Relaxed structures from a DFT study of these cases:
- tricarbonyl(trimethylenemethane)ruthenium adsorbed on a full inhibitor layer of trimethoxy(propyl)silane (bound by Si(nPr)(OMe)3 → SiC5H13O2* + CH2O* + ½ H2; 2.0 per nm²) on bare W(110)
- the reaction Ru(tmm)(CO)3 → Ru(tmm)(CO)2* + CO* (Ru(tmm)(CO)3 = tricarbonyl(trimethylenemethane)ruthenium) at a full inhibitor layer of trimethoxy(propyl)silane (bound by Si(nPr)(OMe)3 → SiC5H13O2* + CH2O* + ½ H2; 2.0 per nm²) on bare W(110)
- the reaction [C5H13O2Si]* + Ru(tmm)(CO)3 → [C5H13O2Si]Ru(tmm)(CO)2* + CO (Ru(tmm)(CO)3 = tricarbonyl(trimethylenemethane)ruthenium) at a full inhibitor layer of trimethoxy(propyl)silane (bound by Si(nPr)(OMe)3 → SiC5H13O2* + CH2O* + ½ H2; 2.0 per nm²) on bare W(110)
- the reaction Ru(tmm)(CO)3 → C7H5O3Ru* + H* (by C-H scission; Ru(tmm)(CO)3 = tricarbonyl(trimethylenemethane)ruthenium) at a full inhibitor layer of trimethoxy(propyl)silane (bound by Si(nPr)(OMe)3 → SiC5H13O2* + CH2O* + ½ H2; 2.0 per nm²) on bare W(110)
- tricarbonyl(trimethylenemethane)ruthenium adsorbed on a full inhibitor layer of trimethoxy(propyl)silane (bound by Si(nPr)(OMe)3 → SiC5H13O2* + CH2O* + ½ H2; 2.0 per nm²), less one molecule per cell, on bare W(110)
- the reaction Ru(tmm)(CO)3 → C7H5O3Ru* + H* (by C-H scission; Ru(tmm)(CO)3 = tricarbonyl(trimethylenemethane)ruthenium) at a full inhibitor layer of trimethoxy(propyl)silane (bound by Si(nPr)(OMe)3 → SiC5H13O2* + CH2O* + ½ H2; 2.0 per nm²), less one molecule per cell, on bare W(110)

They can include metastable forms and reference structures, such as a clean host or a free molecule. Learned potentials proposed many of the starting structures, and made any amorphous part.

A slab (C18H45O9Si3W84), relaxed in r2SCAN+rVV10 with the first 42 atoms held:
159
Lattice="12.9382 0 0 -5.9863 11.47 0 0 0 27.5" pbc="T T F"
W 3.862 0.273 6
W 11.586 0.819 6
W 6.373 1.365 6
W 1.159 1.912 6
W 8.883 2.458 6
W 3.669 3.004 6
W -1.545 3.55 6
W 6.179 4.096 6
W 0.965 4.643 6
W 8.69 5.189 6
W 3.476 5.735 6
W -1.738 6.281 6
W 5.986 6.827 6
W 0.772 7.374 6
W 8.497 7.92 6
W 3.283 8.466 6
W -1.931 9.012 6
W 5.793 9.558 6
W 0.579 10.104 6
W -4.635 10.651 6
W 3.09 11.197 6
W 0 0 8.235
W 7.724 0.546 8.235
W 2.51 1.092 8.235
W 10.235 1.639 8.235
W 5.021 2.185 8.235
W -0.193 2.731 8.235
W 7.531 3.277 8.235
W 2.317 3.823 8.235
W 10.042 4.37 8.235
W 4.828 4.916 8.235
W -0.386 5.462 8.235
W 7.338 6.008 8.235
W 2.124 6.554 8.235
W -3.09 7.101 8.235
W 4.635 7.647 8.235
W -0.579 8.193 8.235
W 7.145 8.739 8.235
W 1.931 9.285 8.235
W -3.283 9.832 8.235
W 4.441 10.378 8.235
W -0.772 10.924 8.235
W 8.705 5.167 10.44
W -1.735 6.276 10.443
W -4.613 10.639 10.445
W 3.859 0.286 10.497
W 11.598 0.811 10.458
W 6.367 1.362 10.479
W 1.158 1.924 10.496
W 8.868 2.459 10.462
W 3.677 3.009 10.477
W -1.541 3.517 10.491
W 6.168 4.1 10.5
W 0.955 4.655 10.452
W 3.486 5.749 10.513
W 5.995 6.819 10.471
W 0.785 7.376 10.466
W 8.499 7.92 10.453
W 3.259 8.481 10.474
W -1.925 9.025 10.474
W 5.776 9.541 10.488
W 0.575 10.111 10.467
W 3.092 11.214 10.482
W 7.724 0.546 12.617
W 10.049 4.407 12.606
W -0.391 5.424 12.596
W 7.397 6.002 12.622
W -3.073 7.103 12.587
W -0.626 8.158 12.608
W 1.925 9.345 12.649
W 6.985 11.388 12.572
W 2.447 1.086 12.682
W 5.027 2.207 12.702
W -0.202 2.74 12.715
W 7.526 3.259 12.663
W 2.339 3.83 12.67
W 4.818 4.943 12.694
W 2.075 6.519 12.729
W 7.169 8.666 12.658
W -3.291 9.763 12.663
W 4.463 10.437 12.699
W -0.78 10.92 12.714
W 10.207 1.675 12.754
W 4.528 7.774 12.767
O 6.203 5.799 14.245
O 11.68 1.736 14.328
C 6.278 7.251 14.271
C 11.663 0.299 14.356
O -2.074 10.333 14.36
H 5.159 7.53 14.53
C -0.926 9.541 14.452
H -1.195 8.433 14.577
H 6.746 11.429 14.595
Si 3.094 2.843 14.824
O 2.553 1.201 14.925
O 4.783 2.395 14.889
Si 9.284 2.677 14.928
O 7.66 3.262 14.901
Si 3.147 7.984 14.854
O 1.937 9.198 14.911
O 2.098 6.629 14.957
H 10.318 4.979 15.129
H 6.766 7.58 15.194
H 5.117 11.426 15.23
H -0.301 9.837 15.295
H 1.408 11.111 15.384
H 0.418 5.645 15.546
H 6.352 1.333 15.642
H 3.109 10.767 15.621
H 4.778 0.476 15.685
H -0.613 3.848 15.723
H 0.33 7.416 15.717
C 2.111 10.352 15.729
H -4.311 11.021 15.746
C 5.284 1.431 15.829
C 10.192 4.105 15.797
C 0.972 6.541 15.826
H 6.018 4.031 15.856
C 1.835 0.602 15.993
C 7.087 3.952 16.017
H 5.599 9.262 16.026
H 0.872 1.104 16.141
O 9.252 1.492 16.107
H 7.507 4.954 16.107
H 2.805 4.749 16.212
C 2.707 3.689 16.474
C -1.409 3.799 16.474
H 1.628 3.541 16.63
H 9.491 4.469 16.56
H 4.409 6.968 16.636
C 3.948 7.966 16.577
H 5.119 1.795 16.843
H -1.385 2.77 16.846
H 1.909 10.094 16.775
H 2.424 0.673 16.911
H 7.289 3.379 16.925
H 1.319 6.451 16.858
C 5.003 9.026 16.915
H 4.505 9.962 17.187
H -1.216 5.802 17.29
H 3.158 7.965 17.34
C 9.196 1.621 17.511
H 4.529 3.641 17.633
C -1.132 4.764 17.622
C 3.462 3.449 17.784
H 6.481 7.694 17.774
H 8.191 1.371 17.872
H 9.444 2.629 17.857
H 9.907 0.922 17.966
H -0.135 4.623 18.046
C 5.93 8.598 18.046
H 3.379 2.404 18.101
H 6.66 9.375 18.285
H -1.86 4.624 18.427
H 3.046 5.404 18.62
C 2.958 4.352 18.905
H 5.364 8.375 18.954
H 1.905 4.154 19.121
H 3.522 4.206 19.829

A slab (C18H45O9Si3W84), relaxed in r2SCAN+rVV10 with the first 42 atoms held:
159
Lattice="12.9382 0 0 -5.9863 11.47 0 0 0 27.5" pbc="T T F"
W 3.862 0.273 6
W 11.586 0.819 6
W 6.373 1.365 6
W 1.159 1.912 6
W 8.883 2.458 6
W 3.669 3.004 6
W -1.545 3.55 6
W 6.179 4.096 6
W 0.965 4.643 6
W 8.69 5.189 6
W 3.476 5.735 6
W -1.738 6.281 6
W 5.986 6.827 6
W 0.772 7.374 6
W 8.497 7.92 6
W 3.283 8.466 6
W -1.931 9.012 6
W 5.793 9.558 6
W 0.579 10.104 6
W -4.635 10.651 6
W 3.09 11.197 6
W 0 0 8.235
W 7.724 0.546 8.235
W 2.51 1.092 8.235
W 10.235 1.639 8.235
W 5.021 2.185 8.235
W -0.193 2.731 8.235
W 7.531 3.277 8.235
W 2.317 3.823 8.235
W 10.042 4.37 8.235
W 4.828 4.916 8.235
W -0.386 5.462 8.235
W 7.338 6.008 8.235
W 2.124 6.554 8.235
W -3.09 7.101 8.235
W 4.635 7.647 8.235
W -0.579 8.193 8.235
W 7.145 8.739 8.235
W 1.931 9.285 8.235
W -3.283 9.832 8.235
W 4.441 10.378 8.235
W -0.772 10.924 8.235
W 6 6.82 10.449
W -4.622 10.651 10.411
W 3.875 0.28 10.491
W 11.576 0.822 10.466
W 6.379 1.368 10.487
W 1.154 1.924 10.478
W 8.879 2.463 10.459
W 3.676 2.992 10.482
W -1.546 3.536 10.476
W 6.162 4.105 10.48
W 0.962 4.652 10.454
W 8.688 5.187 10.518
W 3.478 5.73 10.487
W -1.745 6.271 10.474
W 0.801 7.375 10.452
W 8.499 7.903 10.476
W 3.272 8.465 10.488
W -1.931 9.003 10.469
W 5.775 9.562 10.456
W 0.567 10.111 10.483
W 3.076 11.188 10.474
W 7.725 0.551 12.626
W 10.2 1.624 12.636
W 4.843 4.924 12.638
W -0.378 5.412 12.593
W -0.545 8.127 12.594
W 7.174 8.755 12.596
W -3.305 9.834 12.622
W -5.941 11.401 12.566
W 2.464 1.074 12.678
W 5.031 2.19 12.734
W -0.204 2.745 12.683
W 7.574 3.253 12.723
W 2.323 3.791 12.693
W 10.066 4.399 12.698
W 7.331 5.998 12.742
W 2.12 6.496 12.725
W -3.059 7.175 12.73
W 4.581 7.691 12.658
W 1.928 9.322 12.698
W 4.469 10.418 12.678
W -0.792 10.928 12.672
O 11.536 1.786 14.24
C 11.599 0.344 14.305
C -1.962 8.572 14.341
O -2.048 10.015 14.278
O 8.468 6.644 14.422
C 7.376 7.514 14.444
H 12.693 0.093 14.562
H -0.843 8.36 14.564
H 7.707 8.607 14.573
O 9.895 4.427 14.847
Si 3.421 7.876 14.85
O 2.563 1.037 14.865
O 4.722 2.421 14.905
Si 3.003 2.733 14.864
O 2.242 6.614 14.923
O 2.33 9.241 14.882
Si 8.513 3.39 15.145
H 6.668 7.278 15.232
H -2.462 8.201 15.242
H 5.07 11.45 15.182
H -1.715 5.836 15.483
H -4.335 10.781 15.464
H 6.363 1.467 15.634
H 6.131 5.267 15.623
H 0.284 6.814 15.552
H 0.956 10.524 15.682
H 4.85 0.532 15.764
C -2.109 4.876 15.821
H 1.039 5.236 15.816
C 1.208 6.312 15.849
C 1.942 0.273 15.888
C 5.3 1.525 15.86
H -1.29 4.157 15.917
H 5.772 9.236 15.886
C 1.405 9.562 15.924
H 10.403 1.987 15.972
H 0.615 8.815 15.988
H 8.816 0.174 16.116
H 1.057 0.789 16.274
C 9.41 2.215 16.356
O 7.625 4.052 16.394
H 3.424 5.169 16.523
C 6.796 5.168 16.498
H 7.393 6.079 16.595
C 4.216 7.906 16.563
H 2.65 0.104 16.704
C 2.605 3.178 16.665
H 1.534 3.409 16.735
H 4.814 6.992 16.659
H 4.478 10.03 16.744
H 10.319 5 16.779
C 5.106 9.135 16.752
C 8.772 0.945 16.892
H 5.156 1.92 16.869
H 1.504 6.622 16.855
H 1.935 9.625 16.877
H 7.713 1.101 17.118
H 9.563 2.894 17.204
H 4.491 3.998 17.231
C 3.449 4.322 17.213
H 2.756 2.292 17.295
H 6.182 5.065 17.396
H 3.466 7.856 17.365
H 10.543 0.373 18.018
H 6.584 8.224 18.044
C 5.929 9.099 18.032
H 6.556 9.989 18.133
C 9.464 0.467 18.166
H 3.102 10.97 18.514
C 3.039 4.766 18.611
H 1.998 5.099 18.63
H 5.285 9.043 18.913
H 9.31 1.191 18.97
H 3.663 5.588 18.971
H 3.128 3.941 19.323

A slab (C25H51O12RuSi3W84), relaxed in r2SCAN+rVV10 with the first 42 atoms held:
176
Lattice="12.9382 0 0 -5.9863 11.47 0 0 0 30" pbc="T T F"
W 3.862 0.273 6
W 11.586 0.819 6
W 6.373 1.365 6
W 1.159 1.912 6
W 8.883 2.458 6
W 3.669 3.004 6
W -1.545 3.55 6
W 6.179 4.096 6
W 0.965 4.643 6
W 8.69 5.189 6
W 3.476 5.735 6
W -1.738 6.281 6
W 5.986 6.827 6
W 0.772 7.374 6
W 8.497 7.92 6
W 3.283 8.466 6
W -1.931 9.012 6
W 5.793 9.558 6
W 0.579 10.104 6
W -4.635 10.651 6
W 3.09 11.197 6
W 0 0 8.235
W 7.724 0.546 8.235
W 2.51 1.092 8.235
W 10.235 1.639 8.235
W 5.021 2.185 8.235
W -0.193 2.731 8.235
W 7.531 3.277 8.235
W 2.317 3.823 8.235
W 10.042 4.37 8.235
W 4.828 4.916 8.235
W -0.386 5.462 8.235
W 7.338 6.008 8.235
W 2.124 6.554 8.235
W -3.09 7.101 8.235
W 4.635 7.647 8.235
W -0.579 8.193 8.235
W 7.145 8.739 8.235
W 1.931 9.285 8.235
W -3.283 9.832 8.235
W 4.441 10.378 8.235
W -0.772 10.924 8.235
W -4.623 10.649 10.411
W 3.875 0.281 10.49
W 11.576 0.822 10.463
W 6.378 1.368 10.487
W 1.155 1.926 10.476
W 8.879 2.462 10.457
W 3.675 2.992 10.485
W -1.544 3.538 10.474
W 6.162 4.103 10.479
W 0.965 4.654 10.456
W 8.689 5.186 10.513
W 3.48 5.733 10.494
W -1.744 6.272 10.472
W 5.996 6.822 10.454
W 0.803 7.376 10.452
W 8.496 7.902 10.476
W 3.274 8.462 10.496
W -1.932 9.004 10.465
W 5.774 9.558 10.462
W 0.567 10.111 10.479
W 3.076 11.186 10.473
W 7.721 0.55 12.625
W 10.201 1.626 12.626
W 4.836 4.925 12.633
W -0.377 5.416 12.595
W -0.544 8.129 12.585
W 7.176 8.751 12.606
W -3.306 9.832 12.62
W -5.945 11.398 12.565
W 2.462 1.075 12.676
W -0.202 2.752 12.676
W 7.565 3.243 12.714
W 2.319 3.793 12.7
W 10.068 4.398 12.692
W 7.333 5.999 12.729
W 2.122 6.503 12.745
W -3.055 7.171 12.72
W 4.574 7.698 12.697
W 1.926 9.321 12.696
W 4.465 10.421 12.673
W -0.794 10.93 12.668
W 5.023 2.188 12.75
O 11.539 1.825 14.23
C 11.598 0.388 14.287
C -1.967 8.568 14.327
O -2.046 10.01 14.276
O 8.503 6.607 14.404
C 7.405 7.466 14.45
H 12.686 0.126 14.558
H -0.854 8.344 14.558
H 7.723 8.556 14.59
O 2.525 1.015 14.849
O 9.883 4.393 14.842
O 4.662 2.419 14.925
Si 2.943 2.718 14.89
O 2.227 6.652 14.927
Si 3.417 7.923 14.933
O 2.283 9.272 14.863
H 6.154 4.83 15.046
Si 8.499 3.363 15.125
H 11.037 0.025 15.151
H 6.707 7.201 15.237
H -2.48 8.187 15.217
H -1.697 5.794 15.44
H -4.306 10.706 15.393
H 0.248 6.831 15.5
H 0.791 10.53 15.469
H 5.946 9.53 15.596
H 4.866 0.543 15.801
H 6.319 1.573 15.753
C -2.164 4.892 15.838
H 1.017 5.269 15.817
C 1.169 6.349 15.832
C 1.284 9.627 15.828
C 1.95 0.187 15.853
C 5.243 1.563 15.916
H 10.386 1.997 15.916
H 0.545 8.833 15.928
H 8.92 0.094 16.016
H -1.396 4.148 16.066
C 6.351 4.779 16.127
H 1.055 0.656 16.275
C 9.379 2.167 16.295
O 7.591 4.135 16.385
H 6.383 5.786 16.533
H 2.677 0.007 16.648
H 1.324 3.226 16.612
H 5.547 4.228 16.607
C 2.411 3.074 16.68
H 10.204 5.138 16.737
C 5.885 9.592 16.685
C 8.799 0.855 16.796
H 3.205 5.081 16.773
H 1.427 6.686 16.838
C 3.902 7.96 16.787
H 1.746 9.818 16.796
H 5.012 1.943 16.915
H 5.257 10.444 16.941
H 7.723 0.931 16.978
H 5.987 7.493 17.014
H 6.888 9.787 17.076
H 9.512 2.822 17.161
H 3.649 6.969 17.18
H 2.533 2.16 17.273
C 5.313 8.313 17.26
H 3.199 8.643 17.277
C 3.05 4.231 17.443
C -1.533 8.311 17.726
H 4.047 3.93 17.777
H 10.554 0.485 18.024
O -2.264 9.126 17.993
C 9.467 0.412 18.097
H 7.74 7.093 18.088
H 1.219 4.92 18.393
H 5.437 5.959 18.449
H 5.318 8.368 18.354
H 3.224 10.855 18.375
C 2.242 4.648 18.666
Ru 7.809 4.317 18.806
H 9.166 1.059 18.921
C 9.622 3.89 19.038
C 8.071 6.546 18.963
C 7.048 2.632 19.139
H 2.695 5.502 19.178
C 5.901 5.454 19.284
O 6.508 1.657 19.441
O 10.713 3.711 19.373
H 2.175 3.826 19.383
H 9.02 6.857 19.383
C 7.11 5.96 19.841
H 5.228 4.911 19.938
C 7.694 5.068 20.813
H 8.655 5.326 21.243
H 7.031 4.512 21.465

A slab (C24H51O11RuSi3W84), relaxed in r2SCAN+rVV10 with the first 42 atoms held:
174
Lattice="12.9382 0 0 -5.9863 11.47 0 0 0 30" pbc="T T F"
W 3.862 0.273 6
W 11.586 0.819 6
W 6.373 1.365 6
W 1.159 1.912 6
W 8.883 2.458 6
W 3.669 3.004 6
W -1.545 3.55 6
W 6.179 4.096 6
W 0.965 4.643 6
W 8.69 5.189 6
W 3.476 5.735 6
W -1.738 6.281 6
W 5.986 6.827 6
W 0.772 7.374 6
W 8.497 7.92 6
W 3.283 8.466 6
W -1.931 9.012 6
W 5.793 9.558 6
W 0.579 10.104 6
W -4.635 10.651 6
W 3.09 11.197 6
W 0 0 8.235
W 7.724 0.546 8.235
W 2.51 1.092 8.235
W 10.235 1.639 8.235
W 5.021 2.185 8.235
W -0.193 2.731 8.235
W 7.531 3.277 8.235
W 2.317 3.823 8.235
W 10.042 4.37 8.235
W 4.828 4.916 8.235
W -0.386 5.462 8.235
W 7.338 6.008 8.235
W 2.124 6.554 8.235
W -3.09 7.101 8.235
W 4.635 7.647 8.235
W -0.579 8.193 8.235
W 7.145 8.739 8.235
W 1.931 9.285 8.235
W -3.283 9.832 8.235
W 4.441 10.378 8.235
W -0.772 10.924 8.235
W -4.623 10.649 10.411
W 3.875 0.281 10.49
W 11.576 0.821 10.464
W 6.378 1.368 10.487
W 1.155 1.925 10.476
W 8.879 2.461 10.456
W 3.676 2.993 10.485
W -1.544 3.538 10.474
W 6.163 4.103 10.479
W 0.965 4.654 10.456
W 8.69 5.186 10.513
W 3.48 5.733 10.494
W -1.744 6.273 10.472
W 5.996 6.822 10.455
W 0.803 7.376 10.452
W 8.497 7.902 10.478
W 3.274 8.462 10.496
W -1.932 9.004 10.466
W 5.774 9.558 10.463
W 0.567 10.111 10.48
W 3.076 11.186 10.473
W 7.722 0.551 12.626
W 10.2 1.628 12.627
W 4.837 4.924 12.633
W -0.377 5.417 12.594
W -0.545 8.128 12.587
W 7.175 8.751 12.608
W -3.307 9.832 12.621
W -5.946 11.398 12.565
W 2.461 1.075 12.675
W 5.024 2.188 12.75
W -0.201 2.752 12.676
W 7.565 3.244 12.714
W 2.32 3.793 12.7
W 10.068 4.397 12.69
W 7.333 6 12.73
W 2.122 6.502 12.744
W -3.054 7.175 12.725
W 4.573 7.698 12.698
W 1.925 9.321 12.698
W 4.465 10.421 12.674
W -0.793 10.931 12.667
O 11.54 1.825 14.229
C 11.598 0.389 14.29
C -1.962 8.574 14.337
O -2.042 10.017 14.272
O 8.508 6.606 14.402
C 7.405 7.46 14.453
H 12.685 0.126 14.561
H -0.845 8.356 14.557
H 7.719 8.55 14.596
O 2.52 1.015 14.849
O 9.887 4.402 14.839
O 4.66 2.412 14.924
Si 2.941 2.718 14.889
O 2.23 6.647 14.929
Si 3.415 7.924 14.934
O 2.275 9.268 14.866
H 6.135 4.816 15.048
Si 8.499 3.377 15.121
H 11.036 0.028 15.153
H 6.711 7.188 15.241
H -2.46 8.206 15.241
H -1.665 5.78 15.42
H -4.31 10.706 15.389
H 0.255 6.843 15.501
H 0.788 10.532 15.466
H 5.946 9.527 15.596
H 4.88 0.524 15.768
H 6.315 1.582 15.772
C -2.162 4.902 15.836
H 1.007 5.271 15.809
C 1.171 6.349 15.831
C 1.291 9.641 15.84
C 1.952 0.183 15.853
C 5.236 1.549 15.91
H 10.389 2.017 15.907
H 8.936 0.107 16.003
H 0.556 8.848 15.974
H -1.418 4.144 16.095
C 6.333 4.76 16.128
H 1.062 0.652 16.284
C 9.382 2.181 16.288
O 7.595 4.156 16.38
H 6.326 5.763 16.547
H 1.324 3.234 16.609
H 5.55 4.174 16.601
H -3.301 11.468 16.641
C 2.41 3.075 16.68
H 10.198 5.186 16.719
C 5.891 9.584 16.686
C 8.811 0.864 16.786
H 3.209 5.079 16.777
H 1.435 6.674 16.84
C 3.9 7.961 16.787
H 1.769 9.862 16.793
H 4.976 1.904 16.911
H 7.736 0.932 16.972
H 5.984 7.485 17.006
H 5.272 10.44 16.95
H 6.898 9.77 17.072
H 9.513 2.834 17.156
H 3.646 6.97 17.18
H 2.523 2.16 17.272
C 5.314 8.306 17.257
H 3.201 8.646 17.279
C 3.054 4.227 17.445
H 4.051 3.924 17.774
H 10.576 0.5 18.002
C 9.489 0.423 18.082
H 7.718 7.09 18.089
H 1.227 4.911 18.405
H 5.322 8.357 18.352
H 3.252 10.866 18.364
H 5.431 5.952 18.464
C 2.252 4.641 18.672
Ru 7.813 4.32 18.799
H 9.191 1.07 18.908
C 9.631 3.909 19.019
C 8.063 6.548 18.962
C 7.063 2.625 19.118
H 2.707 5.494 19.184
O 10.726 3.739 19.347
C 5.902 5.443 19.292
O 6.531 1.644 19.412
H 2.19 3.818 19.388
H 9.014 6.866 19.37
C 7.111 5.953 19.845
H 5.235 4.894 19.947
C 7.706 5.061 20.811
H 8.668 5.322 21.235
H 7.05 4.498 21.464

A slab (C25H51O12RuSi3W84), relaxed in r2SCAN+rVV10 with the first 42 atoms held:
176
Lattice="12.9382 0 0 -5.9863 11.47 0 0 0 30" pbc="T T F"
W 3.862 0.273 6
W 11.586 0.819 6
W 6.373 1.365 6
W 1.159 1.912 6
W 8.883 2.458 6
W 3.669 3.004 6
W -1.545 3.55 6
W 6.179 4.096 6
W 0.965 4.643 6
W 8.69 5.189 6
W 3.476 5.735 6
W -1.738 6.281 6
W 5.986 6.827 6
W 0.772 7.374 6
W 8.497 7.92 6
W 3.283 8.466 6
W -1.931 9.012 6
W 5.793 9.558 6
W 0.579 10.104 6
W -4.635 10.651 6
W 3.09 11.197 6
W 0 0 8.235
W 7.724 0.546 8.235
W 2.51 1.092 8.235
W 10.235 1.639 8.235
W 5.021 2.185 8.235
W -0.193 2.731 8.235
W 7.531 3.277 8.235
W 2.317 3.823 8.235
W 10.042 4.37 8.235
W 4.828 4.916 8.235
W -0.386 5.462 8.235
W 7.338 6.008 8.235
W 2.124 6.554 8.235
W -3.09 7.101 8.235
W 4.635 7.647 8.235
W -0.579 8.193 8.235
W 7.145 8.739 8.235
W 1.931 9.285 8.235
W -3.283 9.832 8.235
W 4.441 10.378 8.235
W -0.772 10.924 8.235
W 5.999 6.821 10.447
W -4.622 10.65 10.412
W 3.875 0.281 10.492
W 11.576 0.822 10.466
W 6.378 1.369 10.488
W 1.155 1.924 10.479
W 8.879 2.462 10.459
W 3.676 2.991 10.484
W -1.545 3.536 10.475
W 6.163 4.104 10.48
W 0.962 4.652 10.453
W 8.688 5.186 10.516
W 3.479 5.73 10.487
W -1.745 6.272 10.474
W 0.801 7.375 10.451
W 8.498 7.903 10.477
W 3.272 8.465 10.488
W -1.931 9.004 10.468
W 5.776 9.562 10.457
W 0.566 10.112 10.482
W 3.076 11.188 10.475
W 7.723 0.551 12.628
W 10.201 1.624 12.633
W 4.837 4.926 12.63
W -0.378 5.412 12.593
W -0.546 8.128 12.59
W 7.174 8.751 12.602
W -3.305 9.835 12.622
W -5.938 11.397 12.565
W 2.465 1.079 12.686
W 5.025 2.19 12.745
W -0.202 2.746 12.68
W 7.57 3.249 12.72
W 2.32 3.79 12.695
W 10.067 4.396 12.696
W 7.332 6.005 12.738
W 2.118 6.495 12.725
W -3.058 7.172 12.725
W 4.58 7.693 12.66
W 1.924 9.322 12.697
W 4.471 10.417 12.678
W -0.794 10.931 12.674
O 11.551 1.787 14.231
C 11.612 0.345 14.301
C -1.966 8.57 14.331
O -2.05 10.013 14.28
O 8.477 6.628 14.424
C 7.39 7.503 14.457
H 12.704 0.09 14.562
H -0.852 8.354 14.565
H 7.723 8.594 14.584
O 9.894 4.412 14.845
Si 3.399 7.876 14.848
O 2.541 1.052 14.866
O 4.689 2.453 14.918
Si 2.97 2.753 14.894
O 2.229 6.606 14.921
O 2.302 9.237 14.872
Si 8.51 3.383 15.129
H 6.245 4.973 15.092
H -2.484 8.19 15.218
H 5.082 11.457 15.179
H 6.687 7.267 15.251
H -4.28 10.745 15.443
H -1.675 5.795 15.454
H 0.258 6.807 15.503
H 6.344 1.553 15.685
H 0.901 10.505 15.654
H 4.851 0.596 15.846
C -2.13 4.878 15.835
H 1.019 5.243 15.834
C 1.179 6.322 15.836
C 1.959 0.24 15.883
C 5.281 1.601 15.907
H 10.364 1.944 15.867
H 5.78 9.219 15.905
C 1.365 9.552 15.907
H 8.78 0.139 16.019
H -1.353 4.129 16.015
H 0.59 8.791 15.971
C 6.463 4.915 16.169
H 1.056 0.714 16.283
C 9.383 2.17 16.279
O 7.627 4.142 16.411
H 6.618 5.919 16.56
C 4.18 7.932 16.562
H 4.418 10.059 16.593
H 2.677 0.083 16.689
C 2.477 3.133 16.692
H 1.387 3.278 16.653
H 5.614 4.462 16.674
H 4.78 7.022 16.675
C 5.052 9.178 16.724
C 8.745 0.898 16.809
H 10.261 5.09 16.757
H 3.259 5.158 16.788
H 1.447 6.667 16.837
H 5.123 2.026 16.902
H 1.886 9.63 16.863
H 7.688 1.045 17.047
H 9.581 2.826 17.132
H 2.616 2.222 17.285
C 3.127 4.293 17.445
H 3.424 7.893 17.359
C -2.127 8.922 17.707
H 4.133 3.995 17.753
H 10.528 0.335 17.917
H 8.047 7.043 18.018
O -1.227 8.297 17.976
C 9.448 0.402 18.069
C 5.771 9.267 18.062
H 6.375 10.175 18.133
H 6.436 8.415 18.209
H 3.103 10.891 18.391
H 1.319 4.961 18.452
H 5.658 6.155 18.453
C 2.349 4.688 18.695
Ru 7.9 4.317 18.825
H 9.283 1.096 18.893
C 8.339 6.509 18.916
H 5.062 9.273 18.893
C 9.684 3.79 19.055
C 7.065 2.669 19.189
H 2.813 5.534 19.207
C 6.087 5.623 19.292
H 9.316 6.755 19.315
O 10.767 3.571 19.388
H 2.301 3.854 19.4
O 6.51 1.708 19.507
C 7.34 6.035 19.823
H 5.378 5.155 19.964
C 7.861 5.123 20.813
H 8.843 5.313 21.23
H 7.161 4.639 21.483
